Relaxed point defects in Zr4TlC2 (P63/mmc)

Each is one defect in a periodic cell, named by the atoms that it adds and removes. Nearby atoms may have rearranged, and its site needn't be the most stable one. Unless it was free, the lattice is the bulk crystal's, which may come from another functional.

One C vacancy (C27Tl14Zr56, net moment 1.2 μB), relaxed in r2SCAN:
97
Lattice="-8.4055 -2.9118 0 6.7244 -5.8235 0 0 0 25.7746" pbc="T T T"
Zr -1.707 -6.777 1.401
Zr 1.709 -6.78 1.401
Zr -6.726 -3.913 1.401
Zr -3.362 -3.878 1.435
Zr -0.004 -3.884 1.435
Zr 3.362 -3.882 1.442
Zr -1.678 -0.973 1.435
C -5.039 -4.858 2.702
C -1.682 -4.853 2.701
C 5.037 -4.854 2.702
C 1.683 -4.847 2.702
C -3.362 -1.94 2.701
C 0.001 -1.942 2.701
Zr -3.351 -5.829 3.91
Zr 0.002 -5.771 3.925
Zr 3.351 -5.831 3.91
Zr -4.999 -2.94 3.925
Zr -1.681 -2.912 3.911
Zr 1.68 -2.899 3.91
Zr -0.047 -0.025 3.925
Tl -1.675 -6.794 6.441
Tl 1.678 -6.799 6.441
Tl -6.728 -3.878 6.441
Tl -3.375 -3.876 6.436
Tl 0.001 -3.896 6.436
Tl 3.362 -3.882 6.435
Tl -1.67 -0.963 6.436
Zr -1.681 -8.733 8.976
Zr -3.361 -5.824 8.972
Zr 0.002 -5.825 8.976
Zr 3.361 -5.825 8.972
Zr -5.045 -2.913 8.976
Zr -1.681 -2.912 8.97
Zr 1.68 -2.911 8.972
C 0 -7.765 10.188
C -5.043 -4.853 10.183
C -1.68 -4.852 10.181
C 1.681 -4.853 10.183
C 5.043 -4.853 10.183
C -3.362 -1.942 10.181
C -0.001 -1.941 10.181
Zr -1.682 -6.793 11.455
Zr 1.683 -6.794 11.455
Zr -6.725 -3.884 11.455
Zr -3.361 -3.883 11.452
Zr 0 -3.881 11.452
Zr 3.362 -3.882 11.452
Zr -1.682 -0.971 11.452
Zr 0 -7.765 14.32
Zr -5.043 -4.853 14.318
Zr -1.681 -4.853 14.319
Zr 1.681 -4.853 14.318
Zr 5.044 -4.853 14.318
Zr -3.362 -1.941 14.319
Zr 0 -1.941 14.319
C -1.681 -6.794 15.589
C 1.681 -6.794 15.589
C -6.724 -3.882 15.589
C -3.362 -3.882 15.588
C 0 -3.882 15.588
C 3.362 -3.882 15.588
C -1.681 -0.971 15.588
Zr -3.362 -5.823 16.798
Zr 0 -5.824 16.799
Zr 3.362 -5.823 16.798
Zr -5.043 -2.912 16.799
Zr -1.681 -2.912 16.799
Zr 1.681 -2.912 16.798
Zr 0 0 16.799
Tl 0 -7.765 19.335
Tl -5.043 -4.852 19.331
Tl -1.681 -4.853 19.332
Tl 1.681 -4.853 19.331
Tl 5.044 -4.853 19.331
Tl -3.363 -1.942 19.332
Tl 0 -1.941 19.332
Zr -3.363 -5.824 21.864
Zr 0 -5.825 21.869
Zr 3.362 -5.823 21.864
Zr -8.404 -2.911 21.869
Zr -5.045 -2.91 21.869
Zr -1.681 -2.912 21.865
Zr 1.681 -2.912 21.864
C -1.679 -6.796 23.077
C 1.679 -6.795 23.077
C -6.724 -3.88 23.077
C -3.363 -3.882 23.075
C 0 -3.883 23.075
C 3.362 -3.882 23.075
C -1.68 -0.97 23.075
Zr -5.045 -4.854 24.344
Zr -1.686 -4.854 24.345
Zr 1.683 -4.854 24.344
Zr 5.043 -4.851 24.344
Zr -3.361 -1.936 24.345
Zr 0.003 -1.945 24.345
Zr 0 -7.765 24.374
